Relaxed structures: P63/mmc Ru(10-11) on Pna21 ZnSiN2(010)

4 cells of Ru(10-11) on 2 of ZnSiN2(010), with [1-210] along [100]; the film is strained by +3.1% and −3.1% in the plane and +0.1% along its normal. The learned potential PET-MAD placed the film on the substrate, for up to three pairs of terminations. DFT then relaxed up to 6 Å on each side of the interface, with the rest of the substrate held and the rest of the film rigid, and the same atoms of each slab alone.

The interface (N48Ru48Si24Zn24), relaxed in r2SCAN+rVV10:
144
Lattice="0 5.2289 0 -10.0373 0 0 0 0 43.2" pbc="T T F"
N -9.287 2.886 6.785
N -4.268 2.886 6.785
Zn -5.123 4.562 7.097
Zn -0.104 4.562 7.097
N -7.034 4.673 7.169
N -2.015 4.673 7.169
Si -7.751 3.154 7.269
Si -2.733 3.154 7.269
N -7.035 2.047 8.356
N -2.016 2.047 8.356
Si -7.54 0.385 8.527
Si -2.521 0.385 8.527
Zn -5.026 2.131 8.463
Zn -0.007 2.131 8.463
N -9.273 0.284 8.701
N -4.255 0.284 8.701
N -6.764 4.958 9.949
N -1.745 4.958 9.949
Zn -7.531 3.071 10.137
Zn -2.512 3.071 10.137
Si -5.022 4.846 10.111
Si -0.004 4.846 10.111
N -9.564 3.169 10.258
N -4.546 3.169 10.258
N -9.56 0.561 11.501
N -4.541 0.561 11.501
Zn -7.528 0.439 11.676
Zn -2.51 0.439 11.676
Si -5.019 2.233 11.658
Si 0 2.233 11.658
N -6.757 2.323 11.824
N -1.739 2.323 11.824
N -9.267 2.906 13.059
N -4.248 2.906 13.059
Si -7.531 2.994 13.223
Si -2.513 2.994 13.223
Zn -5.018 4.792 13.219
Zn 0 4.792 13.219
N -7.052 4.665 13.39
N -2.033 4.665 13.39
N -7.052 2.051 14.615
N -2.033 2.051 14.615
Si -7.531 0.38 14.783
Si -2.513 0.38 14.783
Zn -5.018 2.178 14.787
Zn 0 2.178 14.787
N -9.267 0.291 14.946
N -4.248 0.291 14.946
N -6.757 4.938 16.181
N -1.739 4.938 16.181
Zn -7.528 3.051 16.341
Zn -2.509 3.051 16.341
Si -5.022 4.849 16.345
Si -0.003 4.849 16.345
N -9.561 3.178 16.512
N -4.543 3.178 16.512
N -9.561 0.563 17.737
N -4.543 0.563 17.737
Zn -7.528 0.436 17.909
Zn -2.509 0.436 17.909
Si -5.022 2.235 17.905
Si -0.003 2.235 17.905
N -6.757 2.323 18.069
N -1.739 2.323 18.069
N -9.263 2.896 19.304
N -4.252 2.912 19.306
Zn -0.003 4.778 19.443
Si -7.528 2.994 19.473
Si -2.515 2.992 19.466
Zn -5.018 4.8 19.458
N -7.045 4.666 19.627
N -2.036 4.663 19.615
N -2.034 2.046 20.859
N -7.05 2.055 20.88
Si -7.535 0.378 21.014
Si -2.513 0.376 21.004
Zn -0.006 2.132 21.005
Zn -5.015 2.214 21.047
N -9.267 0.252 21.166
N -4.252 0.324 21.17
N -6.75 4.933 22.407
N -1.729 4.879 22.375
Zn -2.542 3.027 22.617
Si -10.034 4.762 22.551
Si -5.018 4.934 22.597
Zn -7.517 3.018 22.66
N -9.535 3.107 22.719
N -4.552 3.277 22.784
N -9.495 0.468 23.907
N -4.502 0.746 23.886
Zn -2.515 0.385 24.048
Zn -7.478 0.317 24.113
Si -0.011 2.129 24.081
N -1.717 2.21 24.207
Si -5.042 2.382 24.199
N -6.769 2.402 24.486
Ru -9.268 5.123 25.977
Ru -4.12 1.075 26.054
Ru -9.081 2.582 26.142
Ru -4.045 3.767 26.057
Ru -1.751 2.454 26.246
Ru -6.777 3.801 26.179
Ru -6.797 1.221 26.355
Ru -1.782 5.059 26.431
Ru -0.197 1.198 28.002
Ru -5.19 2.478 27.985
Ru -0.206 3.771 28.041
Ru -5.29 5.07 27.964
Ru -2.882 1.179 28.346
Ru -7.912 5.093 28.281
Ru -7.822 2.484 28.411
Ru -2.867 3.767 28.361
Ru -6.385 1.156 30.084
Ru -1.384 2.475 30.084
Ru -6.408 3.802 30.083
Ru -1.393 5.095 30.086
Ru -9.098 1.168 30.385
Ru -4.108 2.472 30.401
Ru -9.124 3.792 30.414
Ru -4.101 5.09 30.399
Ru -2.571 1.169 32.109
Ru -7.59 2.477 32.109
Ru -2.571 3.784 32.109
Ru -7.59 5.091 32.109
Ru -5.276 1.169 32.431
Ru -0.257 2.476 32.431
Ru -5.276 3.784 32.431
Ru -0.257 5.091 32.431
Ru -8.771 1.168 34.191
Ru -3.752 2.475 34.191
Ru -8.771 3.782 34.191
Ru -3.752 5.089 34.191
Ru -1.442 1.169 34.487
Ru -6.461 2.476 34.487
Ru -1.442 3.783 34.487
Ru -6.461 5.09 34.487
Ru -4.879 1.168 36.169
Ru -9.898 2.476 36.169
Ru -4.879 3.783 36.169
Ru -9.898 5.09 36.169
Ru -7.609 1.168 36.437
Ru -2.59 2.475 36.437
Ru -7.609 3.782 36.437
Ru -2.59 5.089 36.437

The strained slab of P63/mmc Ru(10-11) alone (Ru48), relaxed in r2SCAN+rVV10:
48
Lattice="0 5.2289 0 -10.0373 0 0 0 0 24" pbc="T T F"
Ru -4.025 1.135 6.83
Ru -9.044 2.443 6.83
Ru -4.025 3.75 6.83
Ru -9.044 5.057 6.83
Ru -6.763 1.136 7.114
Ru -1.744 2.443 7.114
Ru -6.763 3.75 7.114
Ru -1.744 5.057 7.114
Ru -0.169 1.136 8.758
Ru -5.188 2.443 8.758
Ru -0.169 3.75 8.758
Ru -5.187 5.057 8.758
Ru -2.885 1.135 9.064
Ru -7.903 2.443 9.064
Ru -2.885 3.75 9.064
Ru -7.903 5.057 9.064
Ru -6.395 1.135 10.823
Ru -1.377 2.443 10.823
Ru -6.395 3.75 10.823
Ru -1.377 5.057 10.823
Ru -9.099 1.136 11.161
Ru -4.08 2.443 11.161
Ru -9.099 3.75 11.161
Ru -4.08 5.057 11.161
Ru -2.56 1.136 12.852
Ru -7.579 2.443 12.852
Ru -2.56 3.75 12.852
Ru -7.579 5.057 12.852
Ru -5.264 1.136 13.173
Ru -0.246 2.443 13.173
Ru -5.264 3.75 13.173
Ru -0.246 5.057 13.173
Ru -8.76 1.134 14.933
Ru -3.741 2.441 14.933
Ru -8.76 3.748 14.933
Ru -3.741 5.055 14.933
Ru -1.431 1.135 15.229
Ru -6.45 2.442 15.229
Ru -1.431 3.749 15.229
Ru -6.45 5.056 15.229
Ru -4.868 1.135 16.911
Ru -9.886 2.442 16.911
Ru -4.868 3.749 16.911
Ru -9.886 5.056 16.911
Ru -7.598 1.134 17.18
Ru -2.579 2.441 17.18
Ru -7.598 3.749 17.18
Ru -2.579 5.056 17.18

The interface (N48Ru48Si24Zn24), relaxed in r2SCAN+rVV10:
144
Lattice="0 5.2289 0 -10.0373 0 0 0 0 43.2" pbc="T T F"
N -7.016 2.119 6.769
N -1.998 2.119 6.769
Zn -5.139 2.077 7.061
Zn -0.121 2.077 7.061
N -9.238 0.33 7.168
N -4.219 0.33 7.168
Si -7.613 0.675 7.275
Si -2.594 0.675 7.275
N -6.742 4.924 8.359
N -1.724 4.924 8.359
Zn -7.538 3.094 8.451
Zn -2.519 3.094 8.451
Si -10.019 4.845 8.523
Si -5.001 4.845 8.523
N -9.558 3.181 8.698
N -4.539 3.181 8.698
N -9.565 0.561 9.939
N -4.547 0.561 9.939
Zn -7.528 0.447 10.14
Zn -2.51 0.447 10.14
Si -5.027 2.239 10.096
Si -0.008 2.239 10.096
N -6.765 2.33 10.243
N -1.747 2.33 10.243
N -9.271 2.91 11.494
N -4.253 2.91 11.494
Si -7.533 2.994 11.648
Si -2.514 2.994 11.648
Zn -5.019 4.793 11.656
Zn 0 4.793 11.656
N -7.052 4.665 11.819
N -2.033 4.665 11.819
N -7.052 2.051 13.044
N -2.033 2.051 13.044
Si -7.531 0.38 13.212
Si -2.513 0.38 13.212
Zn -5.018 2.178 13.216
Zn 0 2.178 13.216
N -9.267 0.291 13.376
N -4.248 0.291 13.376
N -6.757 4.938 14.61
N -1.739 4.938 14.61
Zn -7.528 3.051 14.77
Zn -2.509 3.051 14.77
Si -5.022 4.849 14.774
Si -0.003 4.849 14.774
N -9.561 3.178 14.941
N -4.543 3.178 14.941
N -9.561 0.563 16.167
N -4.543 0.563 16.167
Zn -7.528 0.436 16.338
Zn -2.509 0.436 16.338
Si -5.022 2.235 16.334
Si -0.003 2.235 16.334
N -6.757 2.323 16.498
N -1.739 2.323 16.498
N -9.267 2.906 17.732
N -4.248 2.906 17.732
Si -7.531 2.994 17.896
Si -2.513 2.994 17.896
Zn -5.018 4.792 17.892
Zn 0 4.792 17.892
N -7.052 4.665 18.063
N -2.033 4.665 18.063
N -7.054 2.058 19.291
N -2.027 2.053 19.291
Si -7.532 0.385 19.448
Si -2.515 0.383 19.455
Zn -10.031 2.185 19.469
Zn -5.022 2.193 19.467
N -9.271 0.293 19.61
N -4.25 0.306 19.612
N -6.754 4.945 20.838
N -1.75 4.936 20.859
Zn -7.531 3.07 21.011
Zn -2.522 3.054 20.996
Si -5.022 4.873 21.015
Si -0.013 4.855 21.007
N -9.564 3.191 21.211
N -4.546 3.203 21.194
N -9.566 0.588 22.375
N -4.516 0.613 22.394
Zn -7.549 0.488 22.529
Zn -2.51 0.439 22.604
Si -0.014 2.241 22.605
Si -5.036 2.273 22.599
N -6.764 2.308 22.723
N -1.755 2.312 22.727
N -9.265 2.879 24.014
N -4.256 3.009 23.965
Si -7.532 3.026 24.115
Si -2.555 3.026 24.076
N -7.057 4.681 24.095
Zn -9.949 4.863 24.079
Zn -5.01 4.94 24.105
N -1.932 4.683 24.329
Ru -1.696 0.858 25.927
Ru -6.653 2.083 26.106
Ru -1.599 3.501 26.104
Ru -6.742 4.782 26.063
Ru -9.383 2.174 26.17
Ru -4.387 3.405 26.257
Ru -4.376 0.823 26.392
Ru -9.35 4.806 26.489
Ru -7.795 0.869 28.041
Ru -2.773 2.151 27.988
Ru -7.777 3.435 28.02
Ru -2.8 4.761 27.996
Ru -0.48 0.863 28.321
Ru -5.416 2.159 28.388
Ru -0.414 3.45 28.382
Ru -5.435 4.749 28.367
Ru -3.966 0.841 30.089
Ru -9.006 2.141 30.092
Ru -3.938 3.471 30.09
Ru -8.968 4.777 30.092
Ru -6.673 0.845 30.427
Ru -1.672 2.152 30.413
Ru -6.682 3.458 30.413
Ru -1.637 4.766 30.405
Ru -0.13 0.846 32.121
Ru -5.149 2.153 32.121
Ru -0.13 3.461 32.121
Ru -5.149 4.768 32.121
Ru -2.834 0.846 32.442
Ru -7.853 2.153 32.442
Ru -2.834 3.46 32.442
Ru -7.853 4.768 32.442
Ru -6.33 0.844 34.203
Ru -1.311 2.151 34.203
Ru -6.33 3.459 34.203
Ru -1.311 4.766 34.203
Ru -9.038 0.845 34.499
Ru -4.02 2.152 34.499
Ru -9.038 3.46 34.499
Ru -4.02 4.767 34.499
Ru -2.438 0.845 36.18
Ru -7.457 2.152 36.18
Ru -2.438 3.46 36.18
Ru -7.457 4.767 36.18
Ru -5.168 0.845 36.449
Ru -0.149 2.152 36.449
Ru -5.168 3.459 36.449
Ru -0.149 4.766 36.449
